Relaxed structures: amorphous W50B39Ni11

A learned potential made each cell by melting and quenching, and DFT then relaxed it at 0 K.

A cell of the glass, with its volume free (B38Ni11W49), relaxed in r2SCAN:
98
Lattice="10.4241 0 0 0 10.4241 0 0 0 10.4241" pbc="T T T"
W 5.509 9.515 0.016
W 9.26 3.547 0.119
W 2.286 6.023 0.091
B 0.937 4.263 0.169
W 3.107 3.513 0.387
B 1.019 7.903 0.398
W 4.849 1.484 0.6
Ni 5.589 3.841 0.965
W 8.357 9.894 0.963
B 4.394 7.898 1.391
W 0.74 10.012 1.435
B 7.576 4.017 1.501
W 0.9 2.479 1.596
W 6.73 7.566 1.592
B 2.882 1.613 1.707
B 6.457 5.426 1.743
B 9.423 1.254 1.843
W 7.217 1.868 1.793
Ni 8.789 5.572 1.807
W 9.725 7.85 1.885
W 3.532 10.004 2.209
W 2.213 7.711 2.323
W 1.155 4.978 2.432
W 4.104 5.614 2.42
W 6.113 10.141 2.841
B 7.925 8.815 3.041
W 3.569 3.165 3.234
W 9.187 3.283 3.222
B 0.011 1.232 3.3
B 6.174 6.246 3.348
B 5.558 1.978 3.364
Ni 4.812 7.862 3.461
W 6.53 4.027 3.57
B 9.757 5.413 3.616
Ni 1.953 1.137 3.655
Ni 8.149 6.894 3.8
W 8.515 0.39 3.949
B 1.216 3.142 3.918
Ni 0.487 9.628 3.915
B 2.91 6.752 4.261
B 9.198 8.644 4.295
W 0.516 7.065 4.404
Ni 4.259 0.857 4.544
W 2.763 9.143 4.713
B 5.1 9.452 4.714
B 6.242 0.469 4.984
W 4.514 5.308 5.165
B 7.79 3.133 5.339
W 1.805 4.839 5.41
W 10.177 2.287 5.469
W 8.807 5.158 5.626
W 7.161 8.786 5.573
B 1.305 0.181 5.676
Ni 2.698 2.495 5.687
B 9.057 7.447 5.683
W 5.49 2.659 5.823
B 6.643 4.565 5.789
B 2.27 7.206 5.889
W 4.518 7.749 6.09
B 2.916 0.575 6.296
W 9.856 9.503 6.404
W 7.774 1.095 6.453
B 0.042 4.272 6.727
B 3.499 4.109 6.907
W 5.003 10.214 6.969
W 0.409 6.711 7.165
W 5.918 5.938 7.494
B 6.224 8.291 7.543
W 2.215 9.093 7.465
W 1.09 1.181 7.663
B 5.111 3.622 7.767
W 7.385 3.741 7.791
W 8.342 7.162 7.79
W 3.081 6.446 7.898
B 9.426 0.657 8.097
Ni 9.696 2.796 8.069
B 9.455 4.951 8.067
W 3.423 2.234 8.292
W 1.467 4.309 8.352
B 4.692 7.982 8.464
W 7.676 9.799 8.53
W 5.946 1.593 8.57
B 3.856 4.512 8.783
B 8.183 1.726 8.967
B 1.388 7.473 9.032
B 4.128 0.195 9.104
W 10.339 9.096 9.218
B 5.65 4.169 9.319
Ni 6.576 7.669 9.405
B 1.036 2.638 9.697
Ni 10.014 1.13 10.031
W 7.451 5.451 10.028
W 10.104 6.151 9.996
W 2.21 0.757 10.12
B 8.449 7.845 10.124
W 3.01 8.645 10.065
B 7.104 0.835 10.219
W 4.821 6.104 10.24

A cell of the glass, with its volume free (B40Ni11W51), relaxed in r2SCAN:
102
Lattice="10.5681 0 0 0 10.5681 0 0 0 10.5681" pbc="T T T"
B 10.066 7.714 0.075
B 3.619 2.219 0.157
W 10.257 5.533 0.242
B 3.425 5.905 0.4
W 10.519 9.797 0.545
B 7.483 1.265 0.625
B 7.947 9.45 0.608
W 5.789 6.079 0.684
B 0.857 3.517 0.766
W 6.757 3.33 0.866
Ni 4.268 4.026 0.876
W 9.444 2.517 1.046
W 8.116 7.255 1.059
W 1.469 7.514 1.134
B 2.53 3.076 1.208
B 8.76 0.316 1.407
B 3.97 7.405 1.369
W 5.634 8.913 1.415
W 2.93 9.763 1.497
W 5.164 1.251 1.56
Ni 1.835 4.977 1.797
B 10.427 4.209 2.179
W 8.205 4.782 2.456
B 5.782 4.657 2.591
Ni 4.024 5.744 2.608
Ni 10.226 0.559 2.765
W 8.24 9.248 2.839
B 1.697 0.235 2.895
W 1.269 2.446 2.881
B 5.939 2.917 2.88
B 6.328 10.47 2.923
W 7.738 1.571 2.971
B 3.344 1.017 3.093
B 1.967 6.61 3.078
W 3.76 3.293 3.241
B 4.607 10.16 3.156
B 8.485 6.889 3.281
W 10.434 6.028 3.522
W 6.373 6.784 3.496
W 3.642 8.071 3.456
W 0.917 8.701 3.611
W 9.628 3.266 4.128
B 0.905 0.206 4.442
W 5.314 1.34 4.525
B 4.761 5.328 4.644
W 6.219 9.184 4.698
W 6.565 3.759 4.803
B 3.08 1.826 4.87
B 2.001 3.283 4.861
W 2.555 5.58 4.86
W 3.059 10.114 4.984
W 9.33 0.362 5.08
W 8.902 8.127 5.103
Ni 8.266 5.635 5.177
B 7.673 1.803 5.257
B 2.297 7.92 5.623
Ni 3.904 3.529 5.664
B 10.105 4.935 5.658
B 6.169 5.835 5.68
W 4.568 7.373 5.82
Ni 0.557 6.772 6.006
W 1.211 1.514 6.174
W 0.456 9.337 6.267
W 9.084 2.827 6.673
Ni 6.459 2.062 6.851
W 1.276 4.147 6.893
W 3.948 1.397 7.124
B 5.176 3.712 7.059
W 7.164 7.43 7.058
B 9.554 7.899 7.218
W 5.441 9.813 7.207
W 8 10.487 7.254
W 7.173 4.543 7.417
W 2.665 6.451 7.547
W 2.867 9.289 7.532
B 3.612 4.283 7.586
W 9.519 5.738 7.731
B 4.647 7.789 7.948
B 1.551 2.234 8.273
W 10.345 0.463 8.459
B 2.21 0.623 8.473
B 5.953 1.015 8.454
W 5.091 5.694 8.543
B 0.886 5.515 8.756
W 0.68 7.908 8.798
B 3.104 1.996 9.102
W 7.905 2.245 9.108
W 5.114 2.951 9.15
W 10.411 3.347 9.173
W 8.628 8.631 9.189
Ni 7.624 6.259 9.369
Ni 6.079 8.122 9.417
W 2.457 4.149 9.618
B 8.485 4.441 9.573
B 6.723 4.476 9.623
B 1.876 9.761 9.72
W 4.135 0.107 9.789
B 2.034 6.301 9.839
W 3.554 7.983 9.857
Ni 6.688 10.419 9.892
B 8.701 0.302 10.143
W 1.492 1.452 10.539

A cell of the glass, with its volume free (B38Ni11W49), relaxed in r2SCAN:
98
Lattice="10.4159 0 0 0 10.4159 0 0 0 10.4159" pbc="T T T"
B 7.903 2.296 0.041
W 5.711 3.285 0.1
W 8.539 0.019 0.196
B 0.362 0.63 0.152
Ni 3.203 3.019 0.157
W 6.314 6.134 0.421
W 0.834 8.935 0.417
W 3.473 5.41 0.512
W 3.765 9.659 0.468
B 4.592 1.432 0.944
B 4.526 7.447 0.938
W 8.8 7.254 0.96
W 8.211 4.352 1.078
W 10.265 2.613 1.159
W 6.427 8.866 1.173
W 2.207 1.173 1.468
B 2.108 3.703 1.652
W 0.56 5.4 1.663
W 6.798 1.821 2.019
B 6.156 4.321 1.989
W 2.514 7.284 1.992
B 7.713 10.279 2.317
B 4.38 8.5 2.351
W 9.973 10.361 2.377
B 7.046 6.953 2.493
W 4.266 3.287 2.638
Ni 0.131 7.834 2.553
B 9.468 3.953 2.836
B 2.592 5.046 2.809
W 4.921 6.049 2.913
W 4.769 0.236 2.99
B 5.902 8.182 3.29
W 2.01 9.542 3.26
B 0.91 1.417 3.393
Ni 1.168 3.474 3.419
W 9.058 5.993 3.489
Ni 9.347 2.129 3.61
W 8.202 8.612 3.573
W 7.205 3.798 3.893
B 0.015 8.769 4.235
B 5.381 1.969 4.289
W 1.21 6.385 4.403
W 7.447 0.724 4.504
W 2.85 1.583 4.472
B 9.76 3.893 4.528
W 3.977 8.174 4.57
B 6.218 8.985 4.777
B 5.359 4.672 4.876
W 6.802 6.559 4.875
W 3.084 4.562 5.035
W 0.033 0.372 5.231
B 9.577 7.558 5.272
B 2.798 9.95 5.305
B 4.653 6.161 5.379
B 6.434 2.479 5.573
W 4.976 0.13 5.868
Ni 8.687 2.678 5.996
W 0.999 3.049 5.983
W 9.323 5.376 6.073
W 1.196 8.489 6.151
W 7.973 9.093 6.296
B 1.299 5.245 6.424
W 4.386 2.774 6.515
B 8.79 0.719 6.742
B 3.41 8.995 6.693
W 6.758 4.472 6.782
W 3.003 6.64 6.821
W 5.546 7.73 6.886
B 7.623 6.749 7.124
W 2.148 0.622 7.159
Ni 6.786 1.416 7.167
B 10.323 1.533 7.184
Ni 9.583 7.557 7.456
B 6.32 9.846 7.69
B 8.58 3.762 7.783
Ni 0.076 4.496 8.009
W 2.455 4.2 8.111
B 7.917 10.393 8.24
B 5.772 2.729 8.34
Ni 4.513 9.637 8.34
W 10.215 9.994 8.35
B 6.445 6.375 8.46
Ni 8.745 1.766 8.572
W 4.904 4.81 8.609
W 2.343 8.503 8.742
W 3.835 1.563 8.881
B 3.016 6.277 8.95
W 8.523 5.69 8.975
W 7.396 8.334 9.01
W 0.925 2.231 9.107
Ni 4.667 7.355 9.308
B 9.656 7.944 9.431
B 8.903 3.462 9.52
B 1.876 0.222 9.615
W 0.884 6.332 9.624
W 6.187 0.709 9.671
B 10.188 4.424 10.119
B 1.504 4.113 10.397

A cell of the glass, with its volume free (B40Ni11W51), relaxed in r2SCAN:
102
Lattice="10.5884 0 0 0 10.5884 0 0 0 10.5884" pbc="T T T"
W 1.393 1.589 0.149
B 9.694 7.492 0.222
W 1.406 7.301 0.399
W 10.431 9.809 0.399
B 6.238 0.317 0.538
B 5.8 9.216 0.894
Ni 8.229 0.493 0.974
W 4.061 0.195 1.108
B 7.467 4.021 1.188
W 3.714 8.082 1.241
B 1.935 9.634 1.216
W 5.783 2.429 1.33
B 9.228 4.3 1.314
B 10.053 1.259 1.53
W 8.006 8.46 1.536
B 3.723 4.026 1.635
B 3.237 2.311 1.771
W 5.789 5.429 1.757
Ni 10.3 5.96 1.76
B 10.217 8.062 1.804
Ni 0.108 3.197 2.058
Ni 5.782 7.853 2.428
W 1.474 0.854 2.624
W 8.257 2.38 2.632
B 2.865 9.709 2.724
W 6.598 10.554 2.823
B 6.637 3.786 3.017
W 3.366 5.937 3.044
W 9.562 10.159 3.047
B 7.228 6.796 3.137
W 1.457 7.963 3.09
B 10.163 1.739 3.384
W 2.106 3.614 3.359
W 8.444 5.041 3.369
W 4.002 0.985 3.635
B 6.133 2.092 3.637
Ni 4.743 3.681 3.559
W 9.285 7.597 3.714
W 4.311 8.857 4.077
W 0.613 5.706 4.577
Ni 6.759 8.215 4.568
W 5.545 5.992 4.667
B 7.862 9.788 4.666
B 0.132 0.878 4.753
Ni 8.433 1.103 4.768
W 1.813 9.918 4.814
W 9.858 3.253 4.905
B 4.693 2.433 5.133
W 7.017 3.343 5.318
B 0.498 7.987 5.26
W 6.066 0.581 5.411
W 2.412 1.965 5.55
B 1.349 3.909 5.744
W 3.621 4.59 5.795
B 8.764 4.93 5.764
W 2.891 7.31 5.811
B 5.132 7.93 5.945
W 9.626 9.721 5.953
W 8.859 7.096 6.154
B 0.693 0.599 6.443
B 6.632 7.063 6.393
B 1.647 5.448 6.57
B 0.581 6.876 6.621
W 3.976 10.044 6.612
Ni 0.249 2.517 6.972
B 5.59 4.603 6.966
W 6.832 9.123 7.054
W 7.853 1.474 7.301
W 4.855 2.457 7.293
W 1.355 9.115 7.287
Ni 7.388 5.38 7.358
B 6.833 3.452 7.579
W 10.078 5.049 7.711
B 5.831 0.394 7.791
W 4.847 6.629 7.818
B 8.641 9.917 7.8
B 3.328 8.384 8.023
W 2.217 1.149 8.087
W 2.156 3.825 8.103
B 9.422 2.645 8.276
B 4.253 4.469 8.253
W 1.863 6.641 8.445
W 9.738 7.99 8.508
W 10.266 0.443 8.584
B 4.349 0.836 8.573
B 8.223 3.817 8.59
B 0.375 2.707 9.055
W 4.944 9.444 9.287
Ni 6.231 1.552 9.469
W 6.17 4.234 9.623
B 10.576 6.203 9.614
B 3.632 7.597 9.608
W 7.609 9.738 9.626
B 3.265 0.555 9.819
Ni 2.294 9.369 9.783
B 8.141 7.699 10.026
W 3.796 2.83 10.085
W 8.502 5.528 10.163
W 3.612 5.472 10.336
W 5.996 7.171 10.297
W 9.075 2.6 10.445
W 0.952 4.425 10.472

A cell of the glass, with its volume free (B38Ni11W49), relaxed in r2SCAN:
98
Lattice="10.4184 0 0 0 10.4184 0 0 0 10.4184" pbc="T T T"
B 0.857 7.406 0.015
W 8.165 3.788 0.25
B 4.037 8.359 0.261
W 2.832 6.306 0.422
W 1.434 3.695 0.679
W 5.56 5.166 0.822
W 9.092 8.15 0.791
Ni 0.138 5.795 0.923
W 5.186 2.326 1.03
B 7.733 6.116 1.084
Ni 1.984 8.602 1.186
W 9.219 0.487 1.305
Ni 1.395 0.569 1.372
B 3.511 4.203 1.441
B 4.719 7.254 1.404
B 7.296 1.99 1.634
W 6.704 10.141 1.721
W 3.914 10.334 1.737
B 0.339 2.126 2.113
B 3.988 5.841 2.156
B 0.381 9.435 2.183
W 7.276 4.25 2.634
W 2.898 2.295 2.68
Ni 9.945 3.992 2.703
W 6.616 7.428 2.721
W 9.106 6.346 2.887
W 1.986 5.228 3.035
B 2.142 9.356 3.037
B 5.232 9.153 3.093
W 8.618 1.882 3.419
W 3.51 7.541 3.398
W 4.652 4.289 3.461
Ni 0.815 7.8 3.461
W 8.949 9.16 3.457
W 5.821 1.886 3.633
B 0.959 2.991 3.625
W 0.812 0.483 3.952
W 3.748 10.234 4.417
B 0.445 4.624 4.537
B 5.4 8.178 4.586
W 6.728 10.107 4.578
B 3.91 2.2 4.719
B 6.696 3.734 4.731
B 9.668 7.178 4.814
B 1.994 8.84 4.833
B 3.433 5.674 4.89
B 9.209 0.518 5.135
W 8.624 4.893 5.06
W 2.347 3.628 5.35
W 5.636 5.956 5.38
B 2.721 1.339 5.594
W 10.14 2.692 5.57
W 1.463 6.507 5.64
W 7.618 7.849 5.624
Ni 5.038 3.436 5.82
Ni 3.746 7.883 5.934
W 10.31 9.006 5.893
B 5.298 9.2 6.022
W 7.518 1.935 6.109
B 8.33 9.954 6.293
B 6.87 4.228 6.444
B 0.282 4.721 6.405
W 4.876 0.992 6.625
B 1.489 1.736 6.647
B 7.455 5.864 6.779
W 2.109 9.978 6.88
W 9.574 6.621 7.105
W 3.582 5.412 7.154
Ni 6.669 9.963 7.252
W 9.739 0.857 7.453
Ni 3.446 2.669 7.526
B 4.343 9.387 7.476
W 5.703 7.55 7.699
W 8.834 3.967 7.847
B 0.929 8.064 7.781
Ni 6.094 2.983 7.852
W 1.152 3.348 8.105
B 1.383 1.108 8.337
W 8.468 8.723 8.354
W 3.07 7.952 8.609
W 6.483 5.284 8.654
W 1.167 5.879 8.755
B 4.951 1.923 9.093
B 10.166 7.602 9.134
B 4.539 6.248 9.231
B 9.079 0.074 9.498
W 7.352 1.485 9.516
W 3.76 4.061 9.506
W 0.754 9.681 9.547
W 5.236 10.058 9.545
Ni 8.732 6.122 9.623
B 10.144 4.313 9.734
B 6.054 3.423 9.754
W 2.894 1.454 9.907
W 10.321 1.96 9.904
B 3.013 9.671 10.13
B 7.622 9.709 10.21
W 6.446 7.691 10.347

A cell of the glass, with its volume free (B40Ni11W51), relaxed in r2SCAN:
102
Lattice="10.5548 0 0 0 10.5548 0 0 0 10.5548" pbc="T T T"
Ni 4.847 3.301 0.208
B 7.901 8.544 0.249
W 9.057 4.388 0.257
W 3.615 5.51 0.284
W 6.011 7.273 0.383
B 5.834 4.993 0.497
B 6.867 3.61 0.744
Ni 4.112 1.03 0.825
Ni 1.283 4.843 0.757
B 8.344 6.667 0.755
W 1.517 0.504 1.12
W 5.983 9.827 1.186
W 10.063 8.403 1.421
W 8.444 10.513 1.462
Ni 8.314 2.525 1.633
Ni 1.827 6.99 1.59
B 5.136 5.926 1.812
B 1.471 8.947 1.885
W 3.606 9.057 1.874
W 3.065 3.125 2.067
B 10.078 1.153 2.199
W 0.341 3.138 2.188
W 7.207 5.285 2.265
Ni 7.804 7.91 2.328
W 5.87 2.477 2.388
B 3.619 6.425 2.364
W 9.985 5.934 2.534
B 6.671 0.533 2.913
B 8.918 3.848 2.979
W 3.562 0.832 3.329
W 5.421 7.575 3.336
B 1.952 9.821 3.328
Ni 4.655 4.861 3.365
B 5.341 9.902 3.396
W 1.918 5.244 3.48
Ni 10.386 10.105 3.534
B 3.096 7.206 3.748
B 0.187 1.633 3.83
Ni 1.116 7.957 3.762
W 8.483 1.551 3.93
B 9.389 8.074 3.852
B 4.424 2.864 3.996
B 8.608 5.06 4.096
W 7.437 9.532 4.253
B 1.574 0.565 4.428
Ni 1.968 2.665 4.42
W 6.638 3.894 4.637
W 7.511 6.788 4.76
W 10.253 3.748 4.874
W 3.709 9.112 4.863
W 5.759 1.172 5.005
B 5.344 5.902 5.138
W 10.24 6.414 5.244
B 1.757 4.552 5.518
W 3.986 4.013 5.748
B 8.183 0.434 5.836
B 8.459 4.913 5.85
W 2.535 6.749 5.928
W 10.441 1.105 5.971
W 3.034 1.043 6.12
W 1.384 9.35 6.051
W 5.588 8.002 6.33
W 8.168 2.713 6.475
B 6.767 10.119 6.557
B 5.909 3.046 6.71
B 4.444 5.966 6.682
W 8.488 8.695 6.664
B 0.925 5.298 6.833
B 8.525 6.434 6.832
W 6.505 5.285 7.063
W 1.557 3.186 7.304
B 10.261 9.778 7.407
W 5.385 1.022 7.61
W 0.04 7.332 7.715
B 10.004 2.363 7.944
W 9.589 4.699 7.918
B 2.232 7.802 7.905
W 8.427 0.615 8.1
W 3.457 9.659 8.108
B 3.194 1.716 8.238
B 6.826 2.559 8.199
W 4.328 4.014 8.347
B 1.149 9.143 8.252
W 1.086 0.696 8.578
W 4.326 7.077 8.585
W 1.948 5.579 8.788
B 8.498 2.805 8.9
W 7.868 6.866 8.933
W 6.571 9.304 8.866
Ni 7.016 4.157 9.338
B 5.796 5.674 9.385
B 4.427 1.868 9.518
W 9.682 9.308 9.543
B 0.46 3.992 9.641
B 4.874 0.057 9.75
B 2.949 0.478 9.85
W 2.324 2.794 10.096
B 4.41 8.812 10.142
W 6.713 1.546 10.18
W 10.406 6.502 10.233
W 1.96 8.507 10.154
W 9.902 1.745 10.353
